Relaxed surfaces of NiPt (P4/mmm)

Miller indices refer to the conventional cell with roughly a = 2.7 Å, c = 3.6 Å. A slab's termination, or an adsorbate's site, needn't be the most stable one. Unless it was free, the lattice is the bulk crystal's, which may come from another functional.

A (101) slab (4 Ni and 4 Pt atoms, net moment 4.6 μB), relaxed in RPBE:
8
Lattice="2.7379 0 0 0 4.5719 0 0 0 20.798" pbc="T T F"
Pt 1.369 0.635 7.122
Ni 0 2.89 7.162
Ni 0 1.279 9.302
Pt 1.369 3.567 9.325
Pt 1.369 1.95 11.473
Ni 0 4.239 11.496
Ni 0 2.628 13.636
Pt 1.369 0.31 13.676

A (101) slab with H added as an adsorbate (1 H, 8 Ni and 8 Pt atoms, net moment 9.5 μB), relaxed in RPBE with the first 8 atoms held:
17
Lattice="2.7379 4.5719 0 -2.7379 4.5719 0 0 0 20.798" pbc="T T F"
Ni 0 2.89 5.912
Pt -1.369 5.207 5.872
Pt 1.369 5.207 5.872
Ni 0 7.462 5.912
Ni 0 1.279 8.052
Pt -1.369 3.567 8.075
Pt 1.369 3.567 8.075
Ni 0 5.851 8.052
Ni -0.007 4.221 10.236
Pt -1.369 6.513 10.247
Pt 1.369 6.499 10.217
Ni 0.007 8.793 10.236
Ni -0.002 2.56 12.418
Pt 1.369 4.816 12.394
Ni 0.002 7.132 12.418
Pt -1.369 4.858 12.455
H -1.369 3.323 13.318

A (101) slab with H added as an adsorbate (1 H, 8 Ni and 8 Pt atoms, net moment 9.6 μB), relaxed in RPBE with the first 8 atoms held:
17
Lattice="2.7379 4.5719 0 -2.7379 4.5719 0 0 0 20.798" pbc="T T F"
Ni 0 2.89 5.912
Pt -1.369 5.207 5.872
Pt 1.369 5.207 5.872
Ni 0 7.462 5.912
Ni 0 1.279 8.052
Pt -1.369 3.567 8.075
Pt 1.369 3.567 8.075
Ni 0 5.851 8.052
Pt -1.37 6.51 10.224
Pt 1.37 6.51 10.224
Ni 0 8.801 10.24
Ni 0 4.231 10.251
Ni 0 2.577 12.404
Ni 0 7.161 12.37
Pt -1.397 4.855 12.465
Pt 1.397 4.855 12.465
H 0 4.136 13.379
